Relaxed structures from a DFT study of an adlayer of CH2CHCH2 on Co/Si-terminated CoSi2(110)

They can include metastable forms and reference structures, such as a clean host or a free molecule. Learned potentials proposed many of the starting structures, and made any amorphous part.

A slab (C24Co30H40Si60), relaxed in rev-vdW-DF2 with the first 54 atoms held:
154
Lattice="11.3475 0 0 -3.7825 10.6985 0 0 0 25" pbc="T T F"
Co 0 0 6
Si 6.935 0.446 6
Si 9.456 1.337 6
Co 5.043 1.783 6
Si 0.63 2.229 6
Si 3.152 3.12 6
Co -1.261 3.566 6
Si 5.674 4.012 6
Si 8.195 4.904 6
Co 3.783 5.349 6
Si -0.63 5.795 6
Si 1.891 6.687 6
Co -2.522 7.132 6
Si 4.413 7.578 6
Si 6.935 8.47 6
Co 2.522 8.915 6
Si -1.891 9.361 6
Si 0.63 10.253 6
Si 1.261 0.446 7.891
Co 8.195 0.892 7.891
Si 3.783 1.337 7.891
Si 6.304 2.229 7.891
Co 1.891 2.675 7.891
Si 8.826 3.12 7.891
Si 0 4.012 7.891
Co 6.935 4.458 7.891
Si 2.522 4.904 7.891
Si 5.043 5.795 7.891
Co 0.63 6.241 7.891
Si 7.565 6.687 7.891
Si -1.261 7.578 7.891
Co 5.674 8.024 7.891
Si 1.261 8.47 7.891
Si 3.782 9.361 7.891
Co -0.63 9.807 7.891
Si 6.304 10.253 7.891
Co 0 0 9.783
Si 6.935 0.446 9.783
Si 9.456 1.337 9.783
Co 5.043 1.783 9.783
Si 0.63 2.229 9.783
Si 3.152 3.12 9.783
Co -1.261 3.566 9.783
Si 5.674 4.012 9.783
Si 8.195 4.904 9.783
Co 3.783 5.349 9.783
Si -0.63 5.795 9.783
Si 1.891 6.687 9.783
Co -2.522 7.132 9.783
Si 4.413 7.578 9.783
Si 6.935 8.47 9.783
Co 2.522 8.915 9.783
Si -1.891 9.361 9.783
Si 0.63 10.253 9.783
Si 1.289 0.496 11.581
Si 3.755 1.328 11.639
Si 6.348 2.181 11.65
Si 2.536 4.915 11.635
Si 5.095 5.75 11.619
Si 1.202 8.447 11.572
Co 8.216 0.843 11.728
Co 1.844 2.713 11.672
Si 8.848 3.078 11.681
Si -0.052 4.049 11.683
Co 6.96 4.422 11.674
Si 7.562 6.701 11.662
Si -1.296 7.593 11.68
Co 5.677 8.03 11.709
Si 3.726 9.381 11.664
Si 6.363 10.225 11.703
Co 0.639 6.247 11.783
Co -0.637 9.819 11.841
Si 4.161 7.515 13.177
Si 3.23 3.201 13.346
Co 5.008 1.836 13.42
Si 8.237 4.95 13.408
Co 0.203 0.035 13.465
Si 6.801 0.326 13.497
Si 9.598 1.266 13.461
Si 0.523 2.264 13.468
Si 5.685 3.96 13.512
Co 3.846 5.333 13.514
Si -0.715 5.738 13.509
Co 8.785 7.06 13.545
Co 2.332 8.791 13.452
Co 9.991 3.543 13.645
Si 1.973 6.525 13.622
Si 6.966 8.556 13.596
Si -1.956 9.211 13.563
Si 0.673 10.359 13.698
H 7.607 3.007 14.879
H 5.006 9.097 14.872
H 0.818 0.304 15.079
C 1.068 1.461 15.129
C 8.674 2.799 15.081
H -0.441 3.745 15.084
H 1.787 8.648 15.113
C 8.811 1.277 15.192
H 2.161 1.453 15.155
C -0.299 4.907 15.217
C 5.377 4.913 15.189
H 4.398 5.543 15.179
H -2.18 7.245 15.226
H 5.517 7.414 15.175
C -1.649 8.296 15.241
C 5.852 8.466 15.21
C 7.488 0.565 15.284
H 6.2 5.639 15.286
C 1.786 7.489 15.299
H 0.788 4.886 15.415
H -0.594 8.046 15.359
C 4.097 0.197 15.586
H 4.215 1.304 15.641
H 0.775 7.331 15.694
H -0.761 10.694 15.696
H 3.77 10.29 15.793
H 6.764 1.16 15.86
H 9.517 0.987 15.982
H 8.945 3.326 16.01
H 3.826 7.399 16.13
H 9.229 5.572 16.281
C 5.268 4.054 16.399
C -1.08 5.258 16.434
C 2.776 7.249 16.38
H -3.036 9.565 16.411
C 0.547 1.903 16.46
H -0.459 2.324 16.514
C -2.163 8.92 16.499
H 3.157 4.059 16.63
C 6.142 8.805 16.624
H 6.224 3.694 16.801
C 0.976 10.273 16.765
H 0.872 9.194 16.869
H 6.301 9.866 16.853
C 4.125 3.716 17.006
H 5.974 6.855 17.463
H 2.258 1.385 17.622
C 1.253 1.811 17.595
C 2.468 6.93 17.643
C 6.149 7.922 17.631
H 5.531 1.3 17.747
C -0.619 5.158 17.689
C -1.635 8.74 17.713
C 5.387 0.218 17.756
H 4.115 3.09 17.899
H 0.394 4.808 17.898
H -0.783 8.08 17.887
H 1.434 6.801 17.969
H 3.251 6.786 18.389
H 0.837 2.165 18.541
H -1.25 5.418 18.541
H -2.05 9.251 18.584
H 2.015 10.367 18.605
H 6.345 8.235 18.657

A slab (C24Co30H40Si60), relaxed in rev-vdW-DF2 with the first 54 atoms held:
154
Lattice="11.3475 0 0 -3.7825 10.6985 0 0 0 25" pbc="T T F"
Co 0 0 6
Si 6.935 0.446 6
Si 9.456 1.337 6
Co 5.043 1.783 6
Si 0.63 2.229 6
Si 3.152 3.12 6
Co -1.261 3.566 6
Si 5.674 4.012 6
Si 8.195 4.904 6
Co 3.783 5.349 6
Si -0.63 5.795 6
Si 1.891 6.687 6
Co -2.522 7.132 6
Si 4.413 7.578 6
Si 6.935 8.47 6
Co 2.522 8.915 6
Si -1.891 9.361 6
Si 0.63 10.253 6
Si 1.261 0.446 7.891
Co 8.195 0.892 7.891
Si 3.783 1.337 7.891
Si 6.304 2.229 7.891
Co 1.891 2.675 7.891
Si 8.826 3.12 7.891
Si 0 4.012 7.891
Co 6.935 4.458 7.891
Si 2.522 4.904 7.891
Si 5.043 5.795 7.891
Co 0.63 6.241 7.891
Si 7.565 6.687 7.891
Si -1.261 7.578 7.891
Co 5.674 8.024 7.891
Si 1.261 8.47 7.891
Si 3.782 9.361 7.891
Co -0.63 9.807 7.891
Si 6.304 10.253 7.891
Co 0 0 9.783
Si 6.935 0.446 9.783
Si 9.456 1.337 9.783
Co 5.043 1.783 9.783
Si 0.63 2.229 9.783
Si 3.152 3.12 9.783
Co -1.261 3.566 9.783
Si 5.674 4.012 9.783
Si 8.195 4.904 9.783
Co 3.783 5.349 9.783
Si -0.63 5.795 9.783
Si 1.891 6.687 9.783
Co -2.522 7.132 9.783
Si 4.413 7.578 9.783
Si 6.935 8.47 9.783
Co 2.522 8.915 9.783
Si -1.891 9.361 9.783
Si 0.63 10.253 9.783
Si 1.305 0.537 11.538
Si 3.757 1.333 11.635
Si 8.835 3.069 11.623
Si -0.003 4.057 11.643
Co 0.638 6.256 11.558
Si 7.516 6.669 11.605
Co 8.203 0.854 11.715
Si 6.27 2.22 11.717
Si 2.571 4.941 11.726
Si 5.05 5.753 11.68
Si -1.303 7.461 11.733
Co 5.673 8.02 11.711
Si 1.232 8.469 11.652
Si 3.717 9.375 11.7
Si 6.344 10.184 11.669
Co 1.906 2.732 11.751
Co 7.041 4.459 11.79
Co -0.789 9.742 11.904
Si 4.247 7.6 13.311
Si 9.687 1.259 13.35
Si 0.764 10.314 13.377
Co -3.51 10.601 13.351
Si 0.526 2.246 13.482
Co 10.027 3.707 13.477
Si 5.556 3.97 13.49
Co 8.737 6.55 13.495
Si 1.804 6.654 13.453
Si 6.856 0.445 13.561
Co 4.864 1.803 13.595
Si 3.098 3.183 13.637
Si -0.443 5.783 13.551
Si 7.037 8.409 13.557
Co 3.803 5.503 13.696
Co 2.408 8.84 13.651
Si -1.932 8.816 13.756
Si 7.805 4.375 14.156
H 5.544 9.483 15.028
H 0.627 0.197 15.062
H 2.09 1.178 15.115
C 0.998 1.294 15.113
C 8.962 1.512 15.089
H 0.01 9.025 15.142
C 8.794 3.026 15.226
H 1.276 3.93 15.239
C 7.698 0.712 15.255
C 2.372 3.852 15.325
H 8.316 6.734 15.274
C 6.157 8.597 15.28
H 9.827 3.478 15.378
C 7.73 5.782 15.524
H 5.438 7.784 15.465
C -1.046 8.943 15.486
C 4.603 1.416 15.649
C 2.924 5.214 15.556
H 6.685 6.102 15.577
H 4.142 10.411 15.643
C 4.3 5.432 15.728
H 5.194 0.496 15.757
H 9.698 1.191 15.849
H 1.558 7.728 15.811
C 2.339 8.502 15.805
H 3.58 1.13 15.937
H 2.232 5.972 15.933
H -1.292 9.917 15.936
H 7.029 1.165 15.991
H 4.948 4.59 15.964
H 3.313 8.022 15.968
H 2.622 3.164 16.146
H -0.815 6.864 16.134
H 8.333 3.265 16.202
H 4.608 6.373 16.185
C 0.521 1.776 16.461
H -0.152 2.639 16.483
H 6.099 2.812 16.495
C -1.07 7.865 16.504
C 6.917 8.869 16.53
H 7.777 9.541 16.459
C 5.113 2.364 16.669
C 8.225 5.36 16.862
C 2.049 9.397 16.938
H 9.309 5.236 16.965
H 1.002 9.684 17.079
C 0.898 1.254 17.634
H 1.584 0.407 17.701
C 6.594 8.377 17.73
C 4.498 2.657 17.826
C -1.284 8.037 17.812
H 3.984 9.533 17.834
C 7.448 5.116 17.926
H 6.363 5.229 17.882
H 5.74 7.71 17.868
C 2.923 9.794 17.882
H 3.516 2.244 18.075
H -1.516 9.019 18.234
H -1.24 7.204 18.514
H 0.534 1.667 18.576
H 4.955 3.322 18.562
H 7.177 8.615 18.62
H 2.6 10.405 18.726
H 7.877 4.801 18.878

A slab (C27Co30H45Si60), relaxed in rev-vdW-DF2 with the first 54 atoms held:
162
Lattice="11.3475 0 0 -3.7825 10.6985 0 0 0 25" pbc="T T F"
Co 0 0 6
Si 6.935 0.446 6
Si 9.456 1.337 6
Co 5.043 1.783 6
Si 0.63 2.229 6
Si 3.152 3.12 6
Co -1.261 3.566 6
Si 5.674 4.012 6
Si 8.195 4.904 6
Co 3.783 5.349 6
Si -0.63 5.795 6
Si 1.891 6.687 6
Co -2.522 7.132 6
Si 4.413 7.578 6
Si 6.935 8.47 6
Co 2.522 8.915 6
Si -1.891 9.361 6
Si 0.63 10.253 6
Si 1.261 0.446 7.891
Co 8.195 0.892 7.891
Si 3.783 1.337 7.891
Si 6.304 2.229 7.891
Co 1.891 2.675 7.891
Si 8.826 3.12 7.891
Si 0 4.012 7.891
Co 6.935 4.458 7.891
Si 2.522 4.904 7.891
Si 5.043 5.795 7.891
Co 0.63 6.241 7.891
Si 7.565 6.687 7.891
Si -1.261 7.578 7.891
Co 5.674 8.024 7.891
Si 1.261 8.47 7.891
Si 3.782 9.361 7.891
Co -0.63 9.807 7.891
Si 6.304 10.253 7.891
Co 0 0 9.783
Si 6.935 0.446 9.783
Si 9.456 1.337 9.783
Co 5.043 1.783 9.783
Si 0.63 2.229 9.783
Si 3.152 3.12 9.783
Co -1.261 3.566 9.783
Si 5.674 4.012 9.783
Si 8.195 4.904 9.783
Co 3.783 5.349 9.783
Si -0.63 5.795 9.783
Si 1.891 6.687 9.783
Co -2.522 7.132 9.783
Si 4.413 7.578 9.783
Si 6.935 8.47 9.783
Co 2.522 8.915 9.783
Si -1.891 9.361 9.783
Si 0.63 10.253 9.783
Si 1.293 0.488 11.589
Si 6.381 2.206 11.613
Si 2.468 4.881 11.598
Si 7.541 6.691 11.617
Si 1.21 8.465 11.603
Si 3.76 9.409 11.648
Co 8.239 0.876 11.718
Si 3.789 1.33 11.677
Co 1.883 2.692 11.749
Si 8.853 3.102 11.668
Si -0.028 4.035 11.678
Co 6.929 4.426 11.69
Si 5.055 5.741 11.655
Co 0.585 6.259 11.721
Si -1.313 7.622 11.666
Co 5.676 8.018 11.702
Si 6.356 10.216 11.695
Co -0.624 9.833 11.85
Si 4.181 7.509 13.195
Si 8.267 4.942 13.347
Si 9.604 1.29 13.449
Co 5.137 1.904 13.397
Co 3.656 5.371 13.422
Co 2.427 8.897 13.425
Co 0.171 0.013 13.456
Si 6.851 0.391 13.538
Si 0.531 2.228 13.493
Si 3.298 3.133 13.505
Si -0.755 5.784 13.46
Si 1.885 6.727 13.491
Co 8.721 7.064 13.489
Si -1.976 9.202 13.537
Co 10.025 3.57 13.623
Si 5.667 4.112 13.63
Si 6.917 8.563 13.621
Si 0.712 10.415 13.679
H 6.209 6.105 14.774
H 4.974 9.214 14.821
H 7.668 3.071 14.902
H 0.71 0.202 15.108
C 8.737 2.842 15.061
H -0.325 3.942 15.083
H -2.317 7.185 15.132
H 2.078 8.767 15.082
C 0.987 1.347 15.159
C 8.845 1.334 15.19
C 2.812 3.865 15.234
H 2.917 5.009 15.158
C -0.304 5.099 15.21
C 1.811 7.628 15.221
C -1.712 8.21 15.18
C 7.523 0.639 15.338
H 2.074 1.284 15.261
H 1.723 3.768 15.282
C 5.885 5.184 15.29
H -0.677 7.888 15.3
C 5.816 8.639 15.259
H 0.773 5.237 15.37
H 5.449 7.61 15.399
H 3.907 1.089 15.641
H 0.802 7.716 15.634
C 0.268 10.694 15.571
H 4.88 5.342 15.705
H -0.734 10.283 15.764
H 3.849 10.365 15.837
H 9.566 1.062 15.967
H 6.821 1.231 15.951
H 9.066 3.362 15.974
H 3.783 7.078 16.03
H 5.243 2.622 16.139
H 7.891 4.91 16.082
C 2.728 7.162 16.295
H -0.451 2.518 16.416
C 6.851 4.978 16.393
H -1.975 5.927 16.444
H -3.155 9.321 16.417
C 0.398 1.833 16.454
C -1.02 5.403 16.485
C -2.226 8.761 16.465
H 2.094 9.788 16.537
C 3.349 3.488 16.577
C 6.091 9.206 16.606
H 6.433 10.243 16.652
C 1.149 10.294 16.723
C 4.505 2.905 16.894
H 2.677 3.761 17.4
C 2.362 6.887 17.554
C 0.874 1.501 17.66
C 6.595 4.977 17.707
C -0.555 5.065 17.695
C -1.663 8.575 17.664
H 1.716 0.816 17.776
H 0.394 4.539 17.825
H 5.556 7.527 17.798
H -0.743 8.007 17.797
C 5.883 8.568 17.764
H 4.771 2.702 17.93
H 1.326 6.973 17.886
C 0.854 10.522 18.008
H 5.581 5.059 18.1
H 3.724 0.335 18.318
H 3.098 6.564 18.293
H 7.406 4.891 18.433
H 0.427 1.906 18.57
H -1.112 5.319 18.599
H -2.116 9.004 18.561
H 6.066 9.064 18.719
H 1.535 10.201 18.799

A slab (C27Co30H45Si60), relaxed in rev-vdW-DF2 with the first 54 atoms held:
162
Lattice="11.3475 0 0 -3.7825 10.6985 0 0 0 25" pbc="T T F"
Co 0 0 6
Si 6.935 0.446 6
Si 9.456 1.337 6
Co 5.043 1.783 6
Si 0.63 2.229 6
Si 3.152 3.12 6
Co -1.261 3.566 6
Si 5.674 4.012 6
Si 8.195 4.904 6
Co 3.783 5.349 6
Si -0.63 5.795 6
Si 1.891 6.687 6
Co -2.522 7.132 6
Si 4.413 7.578 6
Si 6.935 8.47 6
Co 2.522 8.915 6
Si -1.891 9.361 6
Si 0.63 10.253 6
Si 1.261 0.446 7.891
Co 8.195 0.892 7.891
Si 3.783 1.337 7.891
Si 6.304 2.229 7.891
Co 1.891 2.675 7.891
Si 8.826 3.12 7.891
Si 0 4.012 7.891
Co 6.935 4.458 7.891
Si 2.522 4.904 7.891
Si 5.043 5.795 7.891
Co 0.63 6.241 7.891
Si 7.565 6.687 7.891
Si -1.261 7.578 7.891
Co 5.674 8.024 7.891
Si 1.261 8.47 7.891
Si 3.782 9.361 7.891
Co -0.63 9.807 7.891
Si 6.304 10.253 7.891
Co 0 0 9.783
Si 6.935 0.446 9.783
Si 9.456 1.337 9.783
Co 5.043 1.783 9.783
Si 0.63 2.229 9.783
Si 3.152 3.12 9.783
Co -1.261 3.566 9.783
Si 5.674 4.012 9.783
Si 8.195 4.904 9.783
Co 3.783 5.349 9.783
Si -0.63 5.795 9.783
Si 1.891 6.687 9.783
Co -2.522 7.132 9.783
Si 4.413 7.578 9.783
Si 6.935 8.47 9.783
Co 2.522 8.915 9.783
Si -1.891 9.361 9.783
Si 0.63 10.253 9.783
Si 1.276 0.479 11.623
Si 8.825 3.113 11.648
Si 2.507 4.861 11.626
Si 5.075 5.749 11.645
Si 7.554 6.709 11.647
Si -1.282 7.608 11.645
Si 1.221 8.441 11.593
Co 8.207 0.892 11.701
Si 3.778 1.321 11.651
Si 6.309 2.222 11.688
Si -0.03 4.027 11.684
Co 6.933 4.435 11.706
Co 0.619 6.234 11.733
Co 5.68 8.029 11.693
Si 3.761 9.403 11.651
Si 6.325 10.222 11.662
Co 1.875 2.682 11.765
Co -0.628 9.812 11.759
Si 4.218 7.502 13.209
Si 9.564 1.315 13.404
Si 8.253 5.009 13.36
Co 3.767 5.367 13.437
Co 2.428 8.861 13.431
Co -3.711 10.697 13.449
Si 6.864 0.381 13.507
Co 5.033 1.798 13.468
Si 0.487 2.216 13.494
Si 3.296 3.178 13.492
Si -0.73 5.768 13.468
Si 1.944 6.673 13.491
Co 8.809 7.118 13.49
Si -1.991 9.288 13.471
Si 0.715 10.32 13.536
Co 9.984 3.561 13.596
Si 6.939 8.508 13.617
Si 5.697 3.99 13.677
H 7.79 2.871 14.914
H 1.798 8.745 15.012
H 4.948 8.67 14.957
C 8.848 2.628 15.063
H -0.405 3.962 15.131
H 1.703 3.985 15.109
H -2.054 7.305 15.142
C 8.957 1.117 15.188
H 2.007 1.506 15.226
H 4.448 1.496 15.213
C 2.794 3.982 15.209
H 3.061 5.087 15.231
H 5.739 7.087 15.199
C 1.78 7.574 15.205
C -1.638 8.409 15.158
H 0.683 0.357 15.261
C 4.2 0.365 15.31
C 7.636 0.421 15.292
C 0.913 1.471 15.253
C -0.391 5.104 15.257
C 5.898 8.177 15.271
H -0.565 8.271 15.299
H 3.124 0.368 15.523
H 0.651 5.283 15.55
C 6.081 4.559 15.555
H 6.884 5.318 15.564
H 0.758 7.495 15.596
H 3.953 10.096 15.681
H 5.157 5.112 15.797
H 9.709 0.811 15.919
H 6.967 0.964 15.976
H 9.224 3.152 15.953
H 3.774 7.131 16.066
H 8.987 5.474 16.192
C 2.736 7.349 16.325
H -3.253 9.377 16.279
C -1.286 5.433 16.397
C -2.247 8.977 16.387
H 2.003 9.95 16.446
C 0.443 2.055 16.547
H 5.739 2.606 16.532
C 3.15 3.41 16.544
C 1.129 10.592 16.547
C 6.308 3.535 16.621
H 3.021 2.333 16.654
H 0.539 3.138 16.655
C 6.085 8.546 16.694
H 6.028 9.616 16.924
H 6.245 6.599 17.545
H 11.233 0.305 17.636
C -0.013 1.391 17.616
C 3.54 4.082 17.631
H 3.701 5.159 17.629
C -0.851 5.638 17.647
C 2.407 7.465 17.618
C -1.682 8.981 17.597
C 7.102 3.682 17.688
C 6.21 7.679 17.709
C 4.536 0.211 17.792
H -0.694 8.559 17.773
H 7.694 4.583 17.856
H 0.213 5.587 17.897
H 1.389 7.703 17.934
H 3.664 0.833 18.006
H 7.19 2.888 18.433
H 3.154 7.331 18.403
H -0.3 1.931 18.521
H -1.544 5.87 18.458
H -2.194 9.414 18.459
H 3.739 3.554 18.564
H 6.301 8.027 18.739
H 1.306 10.526 18.653

A slab (C27Co30H45Si60), relaxed in rev-vdW-DF2 with the first 54 atoms held:
162
Lattice="11.3475 0 0 -3.7825 10.6985 0 0 0 25" pbc="T T F"
Co 0 0 6
Si 6.935 0.446 6
Si 9.456 1.337 6
Co 5.043 1.783 6
Si 0.63 2.229 6
Si 3.152 3.12 6
Co -1.261 3.566 6
Si 5.674 4.012 6
Si 8.195 4.904 6
Co 3.783 5.349 6
Si -0.63 5.795 6
Si 1.891 6.687 6
Co -2.522 7.132 6
Si 4.413 7.578 6
Si 6.935 8.47 6
Co 2.522 8.915 6
Si -1.891 9.361 6
Si 0.63 10.253 6
Si 1.261 0.446 7.891
Co 8.195 0.892 7.891
Si 3.783 1.337 7.891
Si 6.304 2.229 7.891
Co 1.891 2.675 7.891
Si 8.826 3.12 7.891
Si 0 4.012 7.891
Co 6.935 4.458 7.891
Si 2.522 4.904 7.891
Si 5.043 5.795 7.891
Co 0.63 6.241 7.891
Si 7.565 6.687 7.891
Si -1.261 7.578 7.891
Co 5.674 8.024 7.891
Si 1.261 8.47 7.891
Si 3.782 9.361 7.891
Co -0.63 9.807 7.891
Si 6.304 10.253 7.891
Co 0 0 9.783
Si 6.935 0.446 9.783
Si 9.456 1.337 9.783
Co 5.043 1.783 9.783
Si 0.63 2.229 9.783
Si 3.152 3.12 9.783
Co -1.261 3.566 9.783
Si 5.674 4.012 9.783
Si 8.195 4.904 9.783
Co 3.783 5.349 9.783
Si -0.63 5.795 9.783
Si 1.891 6.687 9.783
Co -2.522 7.132 9.783
Si 4.413 7.578 9.783
Si 6.935 8.47 9.783
Co 2.522 8.915 9.783
Si -1.891 9.361 9.783
Si 0.63 10.253 9.783
Si 1.303 0.499 11.586
Si 3.791 1.343 11.628
Si 8.815 3.114 11.647
Si 5.033 5.764 11.628
Si 7.512 6.688 11.56
Co 8.228 0.861 11.666
Si 6.317 2.175 11.682
Co 1.87 2.729 11.729
Si -0.06 4.016 11.708
Si 2.517 4.944 11.675
Si -1.317 7.58 11.695
Si 1.278 8.435 11.676
Si 3.744 9.384 11.67
Si 6.347 10.192 11.651
Co 6.959 4.468 11.787
Co 0.601 6.229 11.757
Co 5.656 8.003 11.753
Co -0.668 9.795 11.759
Si 9.673 1.328 13.258
Si 4.17 7.49 13.292
Si 0.849 10.317 13.284
Co 0.133 0.081 13.433
Si 3.232 3.08 13.424
Si 5.576 3.934 13.4
Si -0.851 5.746 13.398
Co 8.619 7.029 13.425
Si 0.608 2.304 13.546
Si 6.998 0.458 13.574
Co 5.02 1.763 13.586
Co 3.797 5.321 13.627
Si 6.935 8.643 13.586
Co 2.53 8.911 13.601
Si -1.989 9.176 13.597
Co 10.012 3.486 13.736
Si 8.134 4.868 13.736
Si 1.868 6.696 13.664
H 7.207 2.975 14.712
H -0.165 8.509 14.924
H 2.184 1.061 14.983
C 9.022 2.005 15.012
C 8.235 3.288 14.992
H 5.072 9.147 15.1
H 0.572 0.276 15.182
C 8.048 0.832 15.176
C 1.126 1.294 15.169
C 2.944 4.034 15.223
C 5.195 4.909 15.22
C -0.301 5.761 15.217
H 8.687 7.069 15.215
H 5.551 7.521 15.314
C 5.975 8.548 15.27
C -0.955 9.208 15.254
H -0.479 10.204 15.283
H 1.899 4.185 15.449
C -0.464 4.272 15.403
C 7.967 6.192 15.355
C 1.044 6.396 15.384
H 7.006 6.677 15.364
H 4.86 10.654 15.437
C 3.809 5.163 15.537
H 5.872 5.692 15.503
H 5.525 3.943 15.647
C 4.86 1.456 15.73
H 3.34 3.117 15.685
H 0.456 3.777 15.701
C 2.505 9.011 15.739
H 5.331 0.471 15.827
H 9.772 1.977 15.808
H -1.021 6.31 15.825
H 0.905 7.395 15.798
H 3.79 1.289 15.934
H 3.05 9.95 15.852
H 7.397 1.046 16.037
H 8.213 3.74 15.989
H 1.464 9.231 16.017
H 1.658 5.884 16.127
H -1.176 4.012 16.196
H 3.508 5.973 16.2
C 0.999 1.826 16.558
C -1.366 8.86 16.64
C 6.627 8.861 16.575
C 8.216 5.716 16.747
H 4.129 7.865 16.706
H 7.673 8.57 16.681
C 5.397 2.276 16.843
H 1.809 2.503 16.846
H 6.474 2.484 16.85
H -1.758 7.854 16.818
C 3.075 8.14 16.796
H 9.215 5.359 17.005
H 10.603 0.871 17.32
C 0.076 1.565 17.489
H 6.287 6.095 17.606
C 6.038 9.421 17.637
H 4.994 9.741 17.642
H -0.794 10.658 17.631
C 7.308 5.732 17.738
C -1.215 9.653 17.709
C 4.708 2.743 17.902
C 2.449 7.763 17.925
H 3.636 2.565 18.023
H 1.401 8.017 18.111
H 0.139 2.034 18.473
H 6.603 9.575 18.559
H 5.203 3.312 18.692
H 7.577 5.383 18.736
H 2.969 7.193 18.698
H -1.508 9.316 18.704

A slab (C27Co30H45Si60), relaxed in rev-vdW-DF2 with the first 54 atoms held:
162
Lattice="11.3475 0 0 -3.7825 10.6985 0 0 0 25" pbc="T T F"
Co 0 0 6
Si 6.935 0.446 6
Si 9.456 1.337 6
Co 5.043 1.783 6
Si 0.63 2.229 6
Si 3.152 3.12 6
Co -1.261 3.566 6
Si 5.674 4.012 6
Si 8.195 4.904 6
Co 3.783 5.349 6
Si -0.63 5.795 6
Si 1.891 6.687 6
Co -2.522 7.132 6
Si 4.413 7.578 6
Si 6.935 8.47 6
Co 2.522 8.915 6
Si -1.891 9.361 6
Si 0.63 10.253 6
Si 1.261 0.446 7.891
Co 8.195 0.892 7.891
Si 3.783 1.337 7.891
Si 6.304 2.229 7.891
Co 1.891 2.675 7.891
Si 8.826 3.12 7.891
Si 0 4.012 7.891
Co 6.935 4.458 7.891
Si 2.522 4.904 7.891
Si 5.043 5.795 7.891
Co 0.63 6.241 7.891
Si 7.565 6.687 7.891
Si -1.261 7.578 7.891
Co 5.674 8.024 7.891
Si 1.261 8.47 7.891
Si 3.782 9.361 7.891
Co -0.63 9.807 7.891
Si 6.304 10.253 7.891
Co 0 0 9.783
Si 6.935 0.446 9.783
Si 9.456 1.337 9.783
Co 5.043 1.783 9.783
Si 0.63 2.229 9.783
Si 3.152 3.12 9.783
Co -1.261 3.566 9.783
Si 5.674 4.012 9.783
Si 8.195 4.904 9.783
Co 3.783 5.349 9.783
Si -0.63 5.795 9.783
Si 1.891 6.687 9.783
Co -2.522 7.132 9.783
Si 4.413 7.578 9.783
Si 6.935 8.47 9.783
Co 2.522 8.915 9.783
Si -1.891 9.361 9.783
Si 0.63 10.253 9.783
Si 1.288 0.479 11.61
Si 2.504 4.862 11.621
Si 5.071 5.748 11.648
Si 7.549 6.707 11.641
Si -1.281 7.61 11.644
Si 1.23 8.44 11.6
Si 3.765 9.408 11.649
Co 8.214 0.898 11.708
Si 3.783 1.323 11.651
Si 6.308 2.224 11.69
Si 8.829 3.114 11.654
Si -0.031 4.022 11.694
Co 6.93 4.434 11.706
Co 0.618 6.235 11.737
Co 5.682 8.035 11.69
Co -0.619 9.81 11.75
Si 6.326 10.227 11.665
Co 1.866 2.677 11.771
Si 4.227 7.496 13.21
Co 0.101 0.009 13.429
Si 9.585 1.312 13.415
Si 8.251 5.008 13.353
Co 3.751 5.37 13.441
Co 2.448 8.874 13.432
Si 6.867 0.397 13.512
Co 5.029 1.816 13.476
Si 3.271 3.182 13.48
Si -0.738 5.778 13.465
Si 1.938 6.696 13.494
Co 8.795 7.121 13.481
Si -1.975 9.288 13.473
Si 0.723 10.322 13.524
Si 0.507 2.227 13.555
Co 9.987 3.568 13.603
Si 6.939 8.527 13.612
Si 5.697 4.008 13.7
H 7.775 2.888 14.887
H 4.943 8.732 14.929
C 8.833 2.654 15.058
H -0.385 4.004 15.132
H 3.168 5.17 15.117
H -2.096 7.294 15.137
C -1.634 8.382 15.146
H 1.913 8.759 15.054
C 8.95 1.142 15.188
H 4.463 1.521 15.169
C 2.834 4.053 15.161
H 1.749 4.155 15.227
C 1.816 7.593 15.224
C 4.187 0.39 15.274
C 7.634 0.438 15.299
C -0.421 5.143 15.268
H 5.732 7.169 15.259
H -0.566 8.203 15.273
C 5.896 8.259 15.27
H 0.839 0.448 15.355
C 0.947 1.569 15.361
H 2.032 1.735 15.416
H 3.109 0.436 15.464
H 6.831 5.467 15.502
C 6.094 4.646 15.559
H 0.605 5.367 15.589
H 0.8 7.566 15.632
H 3.956 10.115 15.691
H 5.147 5.139 15.843
H 9.702 0.856 15.929
H 6.958 0.969 15.986
H 9.189 3.181 15.954
H 3.808 7.067 16.041
H 8.915 5.387 16.149
C 2.773 7.271 16.32
H -3.213 9.377 16.293
H 4.271 2.93 16.433
C -1.364 5.432 16.379
C -2.212 8.964 16.384
H 6.18 2.645 16.533
C 3.374 3.544 16.46
H 1.948 9.979 16.48
C 1.085 10.644 16.539
C 0.353 2.105 16.623
H 0.253 3.19 16.701
C 6.468 3.694 16.659
C 6.085 8.71 16.67
H 6.119 9.792 16.832
C -0.988 5.691 17.638
H 6.042 6.817 17.641
C 2.454 7.271 17.621
C -1.622 8.962 17.581
H 0.085 0.309 17.741
C -0.005 1.395 17.7
C 2.834 3.791 17.658
C 6.11 7.903 17.739
H -0.633 8.533 17.736
C 4.463 0.323 17.757
C 7.082 4.03 17.797
H 1.946 4.411 17.782
H 3.598 0.975 17.904
H 0.066 5.735 17.924
H 7.405 5.053 18.003
H 1.442 7.501 17.966
H -1.722 5.883 18.421
H 3.204 7.05 18.382
H -2.108 9.402 18.455
H -0.393 1.894 18.59
H 7.295 3.282 18.564
H 3.277 3.377 18.567
H 6.203 8.306 18.749
H 1.196 10.664 18.652
